Relaxed surfaces of La5N4F (Immm)

Miller indices refer to the conventional cell with roughly a = 3.7 Å, b = 5.3 Å, c = 18.9 Å. A slab's termination, or an adsorbate's site, needn't be the most stable one. Unless it was free, the lattice is the bulk crystal's, which may come from another functional.

A (011) slab (6 F, 30 La and 24 N atoms), relaxed in r2SCAN:
60
Lattice="3.7156 0 0 0 19.4972 0 0 0 30.8984" pbc="T T F"
F 1.858 10.069 8.015
La 1.858 18.067 8.405
La 0 8.38 8.456
N 1.858 6.85 9.025
N 0 16.633 8.961
La 0 4.966 9.451
La 1.858 14.716 9.456
N 0 12.976 10.123
La 0 1.47 10.155
N 1.858 3.182 10.195
La 1.858 11.185 10.188
N 1.858 19.098 10.533
N 0 9.369 10.598
La 1.858 7.536 11.421
La 0 17.33 11.402
N 0 5.632 11.77
N 1.858 15.402 11.756
La 1.858 4.082 12.431
La 0 13.84 12.399
F 1.858 11.87 12.823
F 0 2.151 12.943
La 1.858 0.218 13.498
La 0 9.949 13.47
N 1.858 8.394 13.89
N 0 18.156 13.886
La 0 6.476 14.493
La 1.858 16.232 14.469
N 1.858 4.636 15.041
N 0 14.393 15.013
La 1.858 12.607 15.413
La 0 2.869 15.485
N 1.858 1.084 15.886
N 0 10.841 15.857
La 1.858 9 16.405
La 0 18.742 16.429
N 0 7.083 17.008
N 1.858 16.817 17.012
La 1.858 5.527 17.428
La 0 15.259 17.4
F 1.858 13.326 17.956
F 0 3.606 18.075
La 1.858 1.637 18.499
La 0 11.394 18.468
N 0 0.075 19.142
N 1.858 9.845 19.128
La 0 7.94 19.477
La 1.858 17.644 19.496
N 1.858 6.107 20.3
N 0 15.875 20.365
La 0 4.292 20.711
N 0 12.294 20.703
La 1.858 14.007 20.744
N 1.858 2.5 20.775
La 0 0.76 21.443
La 1.858 10.511 21.447
N 0 8.626 21.873
N 1.858 18.34 21.938
La 1.858 7.097 22.442
La 0 16.907 22.493
F 0 5.408 22.883

A (011) slab (3 F, 15 La and 12 N atoms), relaxed in r2SCAN with the first 12 atoms held:
30
Lattice="3.7156 0 0 1.8578 9.7486 0 0 0 30.3427" pbc="T T F"
F 3.716 2.148 12.35
La 1.858 0.174 12.906
N 1.858 8.378 13.341
La 3.716 6.469 13.878
N 1.858 4.601 14.404
La 3.716 2.864 14.893
N 1.858 1.127 15.383
La 1.858 9.007 15.909
N 3.716 7.099 16.446
La 1.858 5.554 16.881
F 3.716 3.58 17.437
La 1.858 1.606 17.992
La 3.716 8.284 7.846
N 1.858 6.85 8.397
La 3.716 4.928 8.873
La 3.716 1.441 9.598
N 1.858 3.176 9.593
N 3.716 9.322 9.993
La 1.858 7.554 10.831
N 3.716 5.625 11.182
La 1.858 4.073 11.838
N 3.716 0.063 18.613
La 3.716 7.898 18.948
N 1.858 6.071 19.734
N 1.858 2.475 20.244
La 3.716 4.252 20.152
La 3.716 0.707 20.936
N 3.716 8.568 21.37
La 1.858 7.032 21.898
F 3.716 5.342 22.339

A (001) slab (4 F, 20 La and 16 N atoms), relaxed in r2SCAN:
40
Lattice="5.2839 0 0 0 7.4311 0 0 0 34.4075" pbc="T T F"
F 2.642 0 8.036
La 0 0 8.08
N 0 1.573 9.673
N 0 5.858 9.673
La 2.642 1.851 9.868
La 2.642 5.58 9.868
N 2.642 0 11.393
N 2.642 3.716 11.413
La 0 3.716 11.58
La 0 0 11.65
N 0 1.897 13.533
La 2.642 1.873 13.497
N 0 5.534 13.533
La 2.642 5.558 13.497
La 0 0 15.176
La 0 3.716 15.174
N 2.642 0 15.373
N 2.642 3.716 15.383
F 0 1.852 17.204
La 2.642 1.854 17.204
F 0 5.579 17.204
La 2.642 5.577 17.204
N 2.642 0 19.035
N 2.642 3.716 19.024
La 0 0 19.231
La 0 3.716 19.234
N 0 1.897 20.875
La 2.642 1.873 20.911
N 0 5.534 20.875
La 2.642 5.558 20.911
La 0 0 22.757
La 0 3.716 22.827
N 2.642 0 23.015
N 2.642 3.716 22.994
La 2.642 1.851 24.54
La 2.642 5.58 24.54
N 0 1.573 24.735
N 0 5.858 24.735
La 0 0 26.328
F 2.642 0 26.371

A (010) slab (4 F, 20 La and 16 N atoms), relaxed in r2SCAN with the first 20 atoms held:
40
Lattice="3.7156 0 0 0 18.7675 0 0 0 23.5658" pbc="T T F"
F 0 0 10.462
La 1.858 2.051 10.462
N 0 3.656 10.462
La 1.858 5.638 10.462
N 0 7.579 10.462
La 1.858 9.384 10.462
N 0 11.188 10.462
La 1.858 13.129 10.462
N 0 15.112 10.462
La 1.858 16.717 10.462
La 0 0 13.104
N 1.858 1.805 13.104
La 0 3.745 13.104
N 1.858 5.728 13.104
La 0 7.333 13.104
F 1.858 9.384 13.104
La 0 11.434 13.104
N 1.858 13.039 13.104
La 0 15.022 13.104
N 1.858 16.963 13.104
La 0 0 7.715
La 0 3.71 7.92
N 1.858 5.705 7.92
La 0 7.263 7.916
La 0 11.504 7.916
N 1.858 13.062 7.92
La 0 15.057 7.92
N 1.858 1.763 8.034
F 1.858 9.384 7.961
N 1.858 17.004 8.034
N 0 7.621 15.531
N 0 11.147 15.531
F 0 0 15.605
La 1.858 2.12 15.649
N 0 3.679 15.646
La 1.858 5.673 15.646
La 1.858 13.094 15.646
N 0 15.089 15.646
La 1.858 16.647 15.649
La 1.858 9.384 15.851

A (105) slab (4 F, 20 La and 16 N atoms), relaxed in r2SCAN:
40
Lattice="5.2839 0 0 -2.6419 13.2037 0 0 0 23.8064" pbc="T T F"
La 0 5.096 7.739
F 0 7.962 8.002
La 2.642 8.023 8.026
La 0 10.822 8.004
La 0 0.051 8.11
La 2.642 2.655 8.072
N 0 2.887 8.14
N 2.642 5.333 8.141
N 2.642 10.579 8.113
N 0 13.194 8.156
N 2.642 7.967 10.318
F 0 5.408 10.351
N 0 10.548 10.427
N 2.642 2.733 10.492
N 0 0.1 10.592
La 2.642 0.1 10.64
La 0 2.619 10.572
La 2.642 5.34 10.569
La 2.642 10.646 10.567
La 0 8.123 10.665
La 2.642 13.191 13.141
La 2.642 2.77 13.237
La 0 5.491 13.234
N 0 8.01 13.215
La 2.642 8.01 13.167
La 0 10.668 13.24
N 2.642 5.377 13.315
N 2.642 10.765 13.379
N 2.642 0.143 13.489
F 0 2.702 13.455
N 2.642 2.777 15.666
N 0 5.223 15.666
La 2.642 5.455 15.735
La 0 8.059 15.696
N 2.642 8.12 15.65
N 0 10.735 15.694
F 0 0.148 15.804
La 2.642 0.087 15.78
La 2.642 10.492 15.802
La 0 3.014 16.067
